Relaxed surfaces of In2SnTe (P-4m2)

Miller indices refer to the conventional cell with roughly a = 4.7 Å, c = 6.7 Å. A slab's termination, or an adsorbate's site, needn't be the most stable one. Unless it was free, the lattice is the bulk crystal's, which may come from another functional.

A (112) slab (14 In, 7 Sn and 7 Te atoms), relaxed in r2SCAN:
28
Lattice="6.7542 0 0 0 9.3138 0 0 0 28.5273" pbc="T T F"
Sn 3.65 6.746 6.69
Te 3.341 2.076 7.335
In 2.04 4.68 7.828
In 2.144 8.835 7.844
In 4.889 6.61 9.296
Sn 6.648 4.441 9.6
In 4.993 2.191 9.719
Te 6.621 9.016 9.652
In 1.573 4.175 11.826
Sn 3.306 1.972 11.949
Te 3.287 6.608 11.871
In 1.619 9.053 12.082
In 4.954 1.732 14.191
Te 6.648 4.175 14.264
In 4.954 6.617 14.336
Sn 6.655 8.832 14.264
In 1.619 8.61 16.445
Sn 3.306 6.377 16.578
Te 3.287 1.741 16.657
In 1.573 4.174 16.701
In 4.993 6.158 18.808
Sn 6.648 3.908 18.927
Te 6.621 8.648 18.875
In 4.889 1.739 19.231
In 2.04 3.669 20.7
In 2.144 8.828 20.684
Te 3.341 6.273 21.193
Sn 3.65 1.604 21.837

A (101) slab (16 In, 8 Sn and 8 Te atoms), relaxed in r2SCAN with the first 12 atoms held:
32
Lattice="7.9961 0 0 0 9.5519 0 0 0 29.6618" pbc="T T F"
Sn 7.434 0 13.776
Te 3.436 2.388 13.776
Sn 7.434 4.776 13.776
Te 3.436 7.164 13.776
In 0.594 2.388 14.637
In 0.594 7.164 14.637
In 4.852 0 14.831
In 4.852 4.776 14.831
Sn 4.582 0 17.607
Te 0.584 2.388 17.607
Sn 4.582 4.776 17.607
Te 0.584 7.164 17.607
In 4.702 0 7.932
Sn 1.941 0 9.412
Te 5.894 2.34 9.942
Te 5.894 7.212 9.942
Sn 1.96 4.776 10.598
In 3.127 2.155 10.843
In 3.127 7.397 10.843
In 7.188 4.776 10.894
In 7.529 0 10.952
In 5.773 2.384 18.432
In 5.773 7.168 18.432
In 1.979 4.776 18.664
In 2.03 0 18.838
Te 5.946 2.282 21.37
Te 5.946 7.27 21.37
Sn 2.029 4.776 21.548
In 7.239 4.776 21.521
Sn 1.197 0 21.623
In 3.048 2.138 21.574
In 3.048 7.414 21.574

A (113) slab (14 In, 7 Sn and 7 Te atoms), relaxed in r2SCAN with the first 10 atoms held:
28
Lattice="6.7542 0 0 3.3771 11.9905 0 0 0 26.6692" pbc="T T F"
In 8.443 8.481 11.097
Te 3.377 10.852 11.686
In 5.066 1.233 12.274
Sn 6.754 3.43 12.589
In 5.066 5.628 12.903
Te 6.754 7.999 13.492
In 5.066 10.37 14.08
Sn 3.377 0.577 14.395
In 1.689 2.774 14.709
Te 3.377 5.145 15.298
Sn 9.216 10.946 7.14
Te 6.746 4.173 8.058
In 5.44 1.584 8.256
Sn 7.1 9.442 8.792
In 5.662 6.867 8.862
In 4.716 11.029 9.059
Te 3.095 1.525 9.969
In 1.708 4.079 10.423
Sn 3.467 6.316 10.667
In 8.282 7.393 16.079
Sn 3.403 9.544 16.195
In 8.583 11.842 16.459
Te 6.903 2.273 17.162
In 5.114 4.633 17.656
In 5.562 9.087 17.949
In 3.067 2.254 18.068
Sn 7.006 6.685 18.614
Te 6.984 11.507 18.884
